Relaxed structures from a DFT study of Bi on Ag's site at the intrinsic stacking fault on (111) in Ag (Fm-3m)

They can include metastable forms, forms that only their symmetry keeps from distorting, and reference structures, such as a clean host or a free molecule. Many lattices were held, and may come from another functional. Learned potentials proposed many of the starting structures, and made any amorphous part.

A periodic cell with the fault and a point defect at one site (131 Ag and 1 Bi atoms), relaxed in r2SCAN:
132
Lattice="8.7106 -5.0291 0 0 10.0582 0 0 0 26.1051" pbc="T T T"
Ag 8.71 -3.352 2.343
Ag 4.355 -0.838 2.348
Ag 2.905 1.677 2.343
Ag 1.452 4.191 2.348
Ag 7.259 4.191 2.348
Ag 1.452 9.219 2.343
Ag 5.806 -3.353 2.35
Ag 7.258 -0.837 2.35
Ag 5.808 1.676 2.35
Ag 4.356 4.192 2.35
Ag 0 6.705 2.35
Ag 2.904 6.705 2.35
Ag 7.258 -4.189 4.711
Ag 5.804 -1.675 4.717
Ag 8.709 -1.677 4.711
Ag 1.452 0.838 4.702
Ag 4.356 0.84 4.711
Ag 7.259 0.838 4.719
Ag 2.905 3.352 4.711
Ag 5.81 3.355 4.717
Ag 1.452 5.864 4.717
Ag 4.355 5.867 4.719
Ag 0.001 8.381 4.711
Ag 2.902 8.381 4.711
Ag 7.247 -2.508 7.071
Ag 2.906 -0.001 7.068
Ag 5.805 0.004 7.084
Ag 8.708 -0.004 7.084
Ag 1.452 2.517 7.068
Ag 4.367 2.521 7.071
Ag 7.264 2.514 7.084
Ag 2.906 5.025 7.084
Ag 5.809 5.033 7.084
Ag 8.708 5.028 7.068
Ag 1.452 7.53 7.071
Ag 4.351 7.543 7.084
Ag 8.671 -3.33 9.394
Ag 2.943 1.699 9.394
Ag 1.452 9.175 9.394
Ag 5.795 -3.347 9.453
Ag 4.356 -0.838 9.456
Ag 7.248 -0.831 9.453
Ag 5.819 1.682 9.453
Ag 1.452 4.191 9.456
Ag 4.367 4.198 9.453
Ag 7.258 4.191 9.456
Ag -0.001 6.692 9.453
Ag 2.904 6.692 9.453
Ag 5.8 -1.672 11.851
Ag 8.664 -1.613 11.852
Bi 1.452 0.838 11.854
Ag 4.433 0.847 11.852
Ag 7.259 0.838 11.85
Ag 8.679 3.281 11.852
Ag 2.95 3.416 11.852
Ag 5.815 3.357 11.851
Ag 1.452 5.859 11.851
Ag 4.355 5.867 11.85
Ag 7.181 5.876 11.852
Ag 2.935 8.31 11.852
Ag 8.671 -3.33 14.311
Ag 4.357 -0.839 14.25
Ag 7.248 -0.831 14.253
Ag 2.944 1.699 14.311
Ag 5.819 1.682 14.253
Ag 8.71 1.663 14.253
Ag 1.452 4.192 14.25
Ag 4.367 4.198 14.253
Ag 7.258 4.19 14.25
Ag 2.905 6.692 14.253
Ag 5.795 6.711 14.253
Ag 1.452 9.174 14.311
Ag 2.911 -1.681 16.634
Ag 5.809 -1.678 16.628
Ag 1.452 0.838 16.637
Ag 4.363 0.834 16.634
Ag 7.259 0.838 16.63
Ag 8.703 3.348 16.634
Ag 0 3.362 16.634
Ag 2.904 3.362 16.634
Ag 5.805 3.352 16.628
Ag 1.452 5.87 16.628
Ag 4.355 5.867 16.63
Ag 7.251 5.863 16.634
Ag 4.356 -2.515 18.995
Ag 7.26 -2.515 18.994
Ag -0.001 0 18.998
Ag 2.904 0 18.998
Ag 5.808 0 18.995
Ag 1.452 2.515 18.998
Ag 4.354 2.514 18.994
Ag 7.258 2.514 18.995
Ag 0 5.03 18.995
Ag 2.904 5.03 18.995
Ag 5.806 5.029 18.995
Ag 1.452 7.545 18.994
Ag 5.808 -3.354 21.358
Ag 1.452 -0.838 21.364
Ag 4.355 -0.838 21.361
Ag 7.26 -0.838 21.358
Ag 0 1.676 21.364
Ag 2.904 1.676 21.364
Ag 5.807 1.676 21.358
Ag 1.452 4.191 21.361
Ag 4.354 4.191 21.358
Ag 7.259 4.191 21.361
Ag 0 6.706 21.358
Ag 2.904 6.706 21.358
Ag 7.258 -4.191 23.725
Ag 2.904 -1.677 23.725
Ag 5.807 -1.676 23.724
Ag 1.452 0.838 23.726
Ag 4.356 0.838 23.725
Ag 7.259 0.838 23.723
Ag 0 3.353 23.725
Ag 2.904 3.353 23.725
Ag 5.807 3.353 23.724
Ag 1.452 5.867 23.724
Ag 4.355 5.867 23.723
Ag 0 8.381 23.725
Ag 4.355 -2.514 26.089
Ag 7.258 -2.514 26.089
Ag 0 0 26.088
Ag 2.904 0 26.088
Ag 5.806 0 26.089
Ag 1.452 2.515 26.088
Ag 4.356 2.515 26.089
Ag 7.259 2.515 26.089
Ag 0 5.028 26.089
Ag 2.903 5.028 26.089
Ag 5.808 5.029 26.089
Ag 1.452 7.543 26.089

A periodic cell with the fault and a point defect at one site (131 Ag and 1 Bi atoms), relaxed in r2SCAN:
132
Lattice="8.7106 -5.0291 0 0 10.0582 0 0 0 26.1051" pbc="T T T"
Ag 5.807 -3.353 2.346
Ag 1.453 -0.84 2.338
Ag 4.354 -0.84 2.338
Ag 7.255 -0.836 2.344
Ag -0.001 1.678 2.338
Ag 2.904 1.676 2.328
Ag 5.808 1.678 2.338
Ag 1.45 4.191 2.338
Ag 4.357 4.191 2.338
Ag 7.263 4.193 2.344
Ag 0 6.705 2.346
Ag 2.904 6.701 2.344
Ag 7.26 -4.186 4.712
Ag 5.802 -1.677 4.712
Ag 8.699 -1.669 4.698
Ag 1.45 0.837 4.694
Ag 4.357 0.837 4.694
Ag 7.257 0.843 4.712
Ag 2.904 3.355 4.694
Ag 5.819 3.36 4.698
Ag 1.449 5.864 4.712
Ag 4.359 5.864 4.712
Ag 0.005 8.381 4.712
Ag 2.904 8.368 4.698
Ag 2.904 -0.046 7.02
Ag 1.412 2.538 7.02
Ag 4.395 2.538 7.02
Ag 7.248 -2.51 7.082
Ag 5.809 -0.001 7.081
Ag 8.701 0.007 7.082
Ag 7.27 2.519 7.082
Ag 2.904 5.032 7.081
Ag 5.817 5.036 7.082
Ag 8.708 5.028 7.081
Ag 1.45 7.532 7.082
Ag 4.357 7.532 7.082
Ag 5.807 -3.353 9.475
Ag 8.634 -3.352 9.476
Ag 4.393 -0.905 9.476
Ag 7.258 -0.838 9.475
Bi 2.904 1.676 9.477
Ag 5.884 1.677 9.476
Ag 7.259 4.191 9.475
Ag 1.413 4.257 9.476
Ag 4.394 4.257 9.476
Ag 0 6.705 9.475
Ag 2.904 6.705 9.475
Ag 1.414 9.153 9.476
Ag 5.816 -1.684 11.873
Ag 8.707 -1.674 11.874
Ag 1.412 0.815 11.934
Ag 4.395 0.815 11.934
Ag 7.269 0.834 11.873
Ag 8.702 3.346 11.873
Ag 2.904 3.399 11.934
Ag 5.811 3.355 11.874
Ag 1.45 5.878 11.873
Ag 4.357 5.878 11.873
Ag 7.248 5.863 11.873
Ag 2.904 8.377 11.874
Ag 5.807 -3.353 14.254
Ag 8.703 -3.349 14.26
Ag 4.356 -0.847 14.26
Ag 7.256 -0.836 14.253
Ag 2.904 1.676 14.264
Ag 5.815 1.68 14.26
Ag 1.445 4.196 14.26
Ag 4.362 4.196 14.26
Ag 7.262 4.193 14.253
Ag 0 6.705 14.254
Ag 2.904 6.702 14.253
Ag 1.451 9.211 14.26
Ag 7.258 -4.191 16.624
Ag 2.904 -1.676 16.623
Ag 5.807 -1.677 16.624
Ag 1.451 0.838 16.626
Ag 4.356 0.838 16.626
Ag 7.26 0.838 16.624
Ag 0 3.353 16.623
Ag 2.904 3.354 16.626
Ag 5.807 3.353 16.623
Ag 1.451 5.868 16.624
Ag 4.356 5.868 16.624
Ag 0 8.381 16.624
Ag 4.356 -2.514 18.987
Ag 7.259 -2.515 18.987
Ag 0 0 18.99
Ag 2.904 0 18.992
Ag 5.807 0 18.99
Ag 1.451 2.515 18.992
Ag 4.356 2.515 18.992
Ag 7.259 2.514 18.987
Ag 0.001 5.029 18.987
Ag 2.904 5.029 18.99
Ag 5.806 5.029 18.987
Ag 1.451 7.544 18.987
Ag 5.807 -3.353 21.351
Ag 1.452 -0.838 21.354
Ag 4.355 -0.838 21.354
Ag 7.259 -0.838 21.353
Ag 0 1.676 21.354
Ag 2.904 1.676 21.355
Ag 5.807 1.676 21.354
Ag 1.452 4.191 21.354
Ag 4.355 4.191 21.354
Ag 7.259 4.191 21.353
Ag 0 6.705 21.351
Ag 2.904 6.706 21.353
Ag 7.259 -4.19 23.717
Ag 2.904 -1.677 23.717
Ag 5.807 -1.676 23.717
Ag 1.451 0.838 23.716
Ag 4.356 0.838 23.716
Ag 7.259 0.839 23.717
Ag -0.001 3.353 23.717
Ag 2.904 3.353 23.716
Ag 5.808 3.353 23.717
Ag 1.451 5.867 23.717
Ag 4.356 5.867 23.717
Ag 0.001 8.382 23.717
Ag 7.258 -2.514 26.083
Ag 0.001 0 26.08
Ag 2.904 -0.002 26.076
Ag 5.807 0 26.08
Ag 8.71 0.001 26.083
Ag 1.45 2.515 26.076
Ag 4.357 2.515 26.076
Ag 7.26 2.515 26.083
Ag 2.904 5.028 26.08
Ag 5.808 5.03 26.083
Ag 1.451 7.542 26.083
Ag 4.356 7.542 26.083

A periodic cell with the fault and a point defect at one site (131 Ag and 1 Bi atoms), relaxed in r2SCAN:
132
Lattice="8.7106 -5.0291 0 0 10.0582 0 0 0 26.1051" pbc="T T T"
Ag 5.795 -3.346 2.325
Ag 1.454 -0.839 2.321
Ag 4.354 -0.833 2.339
Ag 7.256 -0.842 2.339
Ag 0 1.679 2.321
Ag 2.915 1.683 2.325
Ag 5.812 1.675 2.339
Ag 1.455 4.187 2.339
Ag 4.357 4.196 2.339
Ag 7.257 4.19 2.321
Ag 0 6.692 2.325
Ag 2.899 6.704 2.339
Ag 7.219 -4.168 4.647
Ag 1.492 0.861 4.647
Ag 0 8.335 4.647
Ag 2.906 -1.678 4.709
Ag 5.797 -1.669 4.71
Ag 4.366 0.843 4.71
Ag 7.258 0.826 4.71
Ag 0 3.355 4.709
Ag 2.913 3.36 4.71
Ag 5.805 3.351 4.709
Ag 1.453 5.855 4.71
Ag 4.344 5.872 4.71
Ag 4.355 -2.514 7.104
Ag 7.221 -2.448 7.103
Bi 0 0 7.103
Ag 2.98 0 7.103
Ag 5.807 0 7.103
Ag 7.221 2.448 7.103
Ag 4.355 2.515 7.104
Ag 1.49 2.581 7.103
Ag 0 5.029 7.104
Ag 2.904 5.029 7.103
Ag 5.73 5.029 7.103
Ag 1.49 7.477 7.103
Ag 5.804 -3.351 9.498
Ag 4.366 -0.843 9.497
Ag 7.257 -0.826 9.497
Ag 2.906 1.678 9.498
Ag 5.798 1.669 9.497
Ag 1.453 4.203 9.497
Ag 4.344 4.186 9.497
Ag 0 6.702 9.498
Ag 2.913 6.698 9.497
Ag 1.492 -0.861 9.559
Ag 0 1.723 9.559
Ag 7.219 4.168 9.559
Ag 7.257 -4.19 11.887
Ag 2.915 -1.683 11.885
Ag 5.811 -1.675 11.871
Ag 1.454 0.839 11.887
Ag 4.354 0.834 11.871
Ag 7.256 0.841 11.871
Ag 5.795 3.346 11.885
Ag 0 3.366 11.885
Ag 2.899 3.354 11.871
Ag 1.455 5.87 11.871
Ag 4.356 5.863 11.871
Ag 0 8.379 11.887
Ag 5.806 -3.352 14.248
Ag 4.357 -0.838 14.248
Ag 7.258 -0.837 14.248
Ag 2.904 1.677 14.248
Ag 5.807 1.675 14.248
Ag 1.453 4.192 14.248
Ag 4.354 4.192 14.248
Ag 0 6.705 14.248
Ag 2.904 6.704 14.248
Ag 1.453 -0.839 14.254
Ag 0 1.678 14.254
Ag 7.258 4.19 14.254
Ag 7.258 -4.191 16.621
Ag 2.904 -1.676 16.618
Ag 5.808 -1.676 16.615
Ag 1.452 0.839 16.621
Ag 4.355 0.837 16.615
Ag 7.258 0.839 16.615
Ag 0 3.353 16.618
Ag 2.903 3.353 16.615
Ag 5.807 3.353 16.618
Ag 1.452 5.868 16.615
Ag 4.355 5.866 16.615
Ag 0 8.381 16.621
Ag 4.356 -2.515 18.981
Ag 7.259 -2.514 18.982
Ag 0 0 18.984
Ag 2.904 0 18.982
Ag 5.807 0 18.98
Ag 1.452 2.515 18.982
Ag 4.355 2.514 18.981
Ag 7.259 2.515 18.982
Ag 0 5.03 18.981
Ag 2.904 5.029 18.98
Ag 5.807 5.029 18.982
Ag 1.452 7.544 18.982
Ag 5.807 -3.352 21.346
Ag 1.452 -0.839 21.344
Ag 4.355 -0.838 21.345
Ag 7.259 -0.839 21.345
Ag 0 1.677 21.344
Ag 2.904 1.677 21.346
Ag 5.808 1.676 21.345
Ag 1.452 4.19 21.345
Ag 4.356 4.191 21.345
Ag 7.258 4.191 21.344
Ag 0 6.705 21.346
Ag 2.903 6.705 21.345
Ag 7.257 -4.19 23.704
Ag 2.903 -1.676 23.709
Ag 5.806 -1.675 23.711
Ag 1.453 0.839 23.704
Ag 4.357 0.838 23.711
Ag 7.258 0.837 23.711
Ag 0 3.352 23.709
Ag 2.904 3.354 23.711
Ag 5.808 3.353 23.709
Ag 1.452 5.866 23.711
Ag 4.354 5.867 23.711
Ag 0 8.38 23.704
Ag 4.351 -2.512 26.077
Ag 7.257 -2.514 26.071
Ag 0 0 26.061
Ag 2.904 0.001 26.071
Ag 5.807 0 26.079
Ag 1.454 2.515 26.071
Ag 4.359 2.517 26.077
Ag 7.26 2.513 26.071
Ag 0 5.025 26.077
Ag 2.904 5.029 26.079
Ag 5.806 5.031 26.071
Ag 1.451 7.542 26.071

A periodic cell with the fault and a point defect at one site (131 Ag and 1 Bi atoms), relaxed in r2SCAN:
132
Lattice="8.7106 -5.0291 0 0 10.0582 0 0 0 26.1051" pbc="T T T"
Ag 5.807 -3.353 2.359
Ag 8.634 -3.353 2.359
Ag 4.394 -0.904 2.359
Ag 7.259 -0.838 2.359
Bi 2.904 1.676 2.36
Ag 5.884 1.676 2.359
Ag 7.259 4.191 2.359
Ag 1.414 4.257 2.359
Ag 4.394 4.257 2.359
Ag 0 6.705 2.359
Ag 2.904 6.705 2.359
Ag 1.413 9.154 2.359
Ag 5.817 -1.684 4.752
Ag 8.708 -1.675 4.753
Ag 1.412 0.815 4.816
Ag 4.395 0.815 4.816
Ag 7.27 0.833 4.752
Ag 8.701 3.346 4.752
Ag 2.904 3.399 4.816
Ag 5.81 3.354 4.753
Ag 1.45 5.879 4.752
Ag 4.357 5.879 4.752
Ag 7.248 5.862 4.752
Ag 2.904 8.379 4.753
Ag 4.359 -2.511 7.123
Ag 7.26 -2.519 7.123
Ag 2.904 -0.002 7.141
Ag 5.819 -0.007 7.137
Ag 1.45 2.516 7.141
Ag 4.357 2.516 7.141
Ag 7.257 2.51 7.123
Ag 0.005 5.03 7.123
Ag 2.904 5.043 7.137
Ag 5.802 5.03 7.123
Ag 8.698 5.022 7.137
Ag 1.449 7.547 7.123
Ag 5.807 -3.353 9.488
Ag 8.71 -3.354 9.496
Ag 4.357 -0.838 9.496
Ag 7.263 -0.84 9.49
Ag 2.904 1.676 9.506
Ag 5.808 1.675 9.496
Ag 1.453 4.192 9.496
Ag 4.355 4.192 9.496
Ag 7.255 4.189 9.49
Ag 0 6.705 9.488
Ag 2.904 6.71 9.49
Ag 1.45 9.22 9.496
Ag 7.258 -4.191 11.86
Ag 2.904 -1.676 11.864
Ag 5.808 -1.677 11.86
Ag 1.45 0.837 11.867
Ag 4.357 0.837 11.867
Ag 7.26 0.838 11.86
Ag 0 3.353 11.864
Ag 2.904 3.354 11.867
Ag 5.807 3.353 11.864
Ag 1.451 5.868 11.86
Ag 4.356 5.868 11.86
Ag -0.001 8.381 11.86
Ag 5.807 -3.353 14.232
Ag 1.452 -0.839 14.235
Ag 4.355 -0.839 14.235
Ag 7.258 -0.838 14.234
Ag -0.001 1.677 14.235
Ag 2.904 1.676 14.236
Ag 5.808 1.677 14.235
Ag 1.451 4.191 14.235
Ag 4.356 4.191 14.235
Ag 7.259 4.191 14.234
Ag 0 6.705 14.232
Ag 2.904 6.705 14.234
Ag 7.259 -4.19 16.602
Ag 2.904 -1.677 16.603
Ag 5.806 -1.676 16.602
Ag 1.451 0.838 16.601
Ag 4.356 0.838 16.601
Ag 7.258 0.839 16.602
Ag -0.001 3.353 16.603
Ag 2.904 3.353 16.601
Ag 5.808 3.353 16.603
Ag 1.451 5.867 16.602
Ag 4.356 5.867 16.602
Ag 0.001 8.382 16.602
Ag 4.356 -2.516 18.969
Ag 7.258 -2.514 18.969
Ag 0.001 0 18.966
Ag 2.904 -0.002 18.961
Ag 5.806 0 18.966
Ag 1.45 2.515 18.961
Ag 4.357 2.515 18.961
Ag 7.26 2.515 18.969
Ag -0.001 5.03 18.969
Ag 2.904 5.028 18.966
Ag 5.808 5.03 18.969
Ag 1.451 7.542 18.969
Ag 5.807 -3.353 21.336
Ag 8.71 -3.351 21.328
Ag 4.354 -0.84 21.328
Ag 7.255 -0.836 21.334
Ag 2.904 1.676 21.319
Ag 5.808 1.678 21.328
Ag 1.45 4.191 21.328
Ag 4.357 4.191 21.328
Ag 7.263 4.193 21.334
Ag 0 6.705 21.336
Ag 2.904 6.701 21.334
Ag 1.453 9.218 21.328
Ag 7.26 -4.186 23.701
Ag 5.802 -1.677 23.701
Ag 8.698 -1.669 23.687
Ag 1.45 0.837 23.683
Ag 4.358 0.837 23.683
Ag 7.257 0.843 23.701
Ag 2.904 3.355 23.683
Ag 5.819 3.36 23.687
Ag 1.449 5.864 23.701
Ag 4.359 5.864 23.701
Ag 0.005 8.381 23.701
Ag 2.904 8.368 23.687
Ag 2.904 -0.046 26.008
Ag 1.412 2.538 26.008
Ag 4.396 2.538 26.008
Ag 7.248 -2.51 26.071
Ag 5.81 -0.001 26.07
Ag 8.701 0.007 26.071
Ag 7.27 2.519 26.071
Ag 2.904 5.032 26.07
Ag 5.817 5.036 26.071
Ag 8.708 5.028 26.07
Ag 1.45 7.532 26.071
Ag 4.357 7.532 26.071

A periodic cell with the fault and a point defect at one site (131 Ag and 1 Bi atoms), relaxed in r2SCAN:
132
Lattice="8.7106 -5.0291 0 0 10.0582 0 0 0 26.1051" pbc="T T T"
Ag 5.805 -3.351 2.382
Ag 1.492 -0.861 2.444
Ag 4.366 -0.843 2.381
Ag 7.258 -0.826 2.381
Ag 0 1.723 2.444
Ag 2.906 1.678 2.382
Ag 5.797 1.669 2.381
Ag 1.453 4.203 2.381
Ag 4.344 4.186 2.381
Ag 7.219 4.168 2.444
Ag 0 6.703 2.382
Ag 2.913 6.698 2.381
Ag 7.257 -4.19 4.769
Ag 2.916 -1.683 4.765
Ag 5.812 -1.675 4.75
Ag 1.454 0.839 4.769
Ag 4.354 0.833 4.75
Ag 7.256 0.842 4.75
Ag 5.795 3.346 4.765
Ag 0 3.367 4.765
Ag 2.899 3.354 4.75
Ag 1.455 5.871 4.75
Ag 4.357 5.863 4.75
Ag 0 8.379 4.769
Ag 4.359 -2.517 7.117
Ag 7.26 -2.513 7.124
Ag 0 0 7.134
Ag 2.904 -0.002 7.124
Ag 5.807 0 7.115
Ag 1.451 2.516 7.124
Ag 4.351 2.512 7.117
Ag 7.257 2.514 7.124
Ag 0 5.034 7.117
Ag 2.904 5.029 7.115
Ag 5.806 5.028 7.124
Ag 1.454 7.544 7.124
Ag 5.808 -3.353 9.486
Ag 1.453 -0.839 9.491
Ag 4.356 -0.838 9.483
Ag 7.259 -0.837 9.483
Ag 0 1.678 9.491
Ag 2.903 1.676 9.486
Ag 5.806 1.676 9.483
Ag 1.452 4.192 9.483
Ag 4.354 4.191 9.483
Ag 7.257 4.19 9.491
Ag 0 6.706 9.486
Ag 2.904 6.705 9.483
Ag 7.258 -4.19 11.856
Ag 2.904 -1.677 11.854
Ag 5.807 -1.676 11.854
Ag 1.453 0.839 11.856
Ag 4.355 0.838 11.854
Ag 7.259 0.839 11.854
Ag 0 3.353 11.854
Ag 2.903 3.353 11.854
Ag 5.807 3.352 11.854
Ag 1.452 5.868 11.854
Ag 4.356 5.867 11.854
Ag 0 8.381 11.856
Ag 5.807 -3.352 14.226
Ag 1.453 -0.839 14.225
Ag 4.355 -0.838 14.227
Ag 7.259 -0.839 14.227
Ag 0 1.677 14.225
Ag 2.904 1.677 14.226
Ag 5.807 1.676 14.227
Ag 1.452 4.191 14.227
Ag 4.356 4.191 14.227
Ag 7.258 4.19 14.225
Ag 0 6.705 14.226
Ag 2.903 6.706 14.227
Ag 7.257 -4.19 16.59
Ag 2.903 -1.676 16.594
Ag 5.806 -1.676 16.597
Ag 1.453 0.839 16.59
Ag 4.356 0.838 16.597
Ag 7.259 0.837 16.597
Ag 0 3.352 16.594
Ag 2.904 3.354 16.597
Ag 5.808 3.353 16.594
Ag 1.452 5.866 16.597
Ag 4.354 5.868 16.597
Ag 0 8.38 16.59
Ag 0 0 18.947
Ag 4.351 -2.512 18.963
Ag 7.257 -2.514 18.957
Ag 2.904 0.002 18.957
Ag 5.807 0 18.965
Ag 1.454 2.515 18.957
Ag 4.359 2.517 18.963
Ag 7.26 2.513 18.957
Ag 0 5.025 18.963
Ag 2.904 5.029 18.965
Ag 5.806 5.031 18.957
Ag 1.451 7.542 18.957
Ag 5.795 -3.346 21.316
Ag 1.454 -0.839 21.312
Ag 4.354 -0.833 21.33
Ag 7.256 -0.842 21.33
Ag 0 1.679 21.312
Ag 2.916 1.683 21.316
Ag 5.812 1.675 21.33
Ag 1.455 4.187 21.33
Ag 4.357 4.196 21.33
Ag 7.257 4.19 21.312
Ag 0 6.691 21.316
Ag 2.899 6.704 21.33
Ag 7.219 -4.168 23.636
Ag 1.492 0.861 23.636
Ag 0 8.335 23.636
Ag 2.906 -1.678 23.699
Ag 5.797 -1.669 23.7
Ag 4.366 0.843 23.7
Ag 7.258 0.826 23.7
Ag 0 3.356 23.699
Ag 2.913 3.36 23.7
Ag 5.805 3.351 23.699
Ag 1.453 5.855 23.7
Ag 4.344 5.872 23.7
Ag 4.355 -2.515 26.093
Ag 7.221 -2.448 26.093
Bi 0 0 26.093
Ag 2.98 0 26.093
Ag 5.807 0 26.093
Ag 7.221 2.448 26.093
Ag 4.355 2.515 26.093
Ag 1.49 2.581 26.093
Ag 0 5.029 26.093
Ag 2.904 5.029 26.093
Ag 5.731 5.029 26.093
Ag 1.49 7.477 26.093
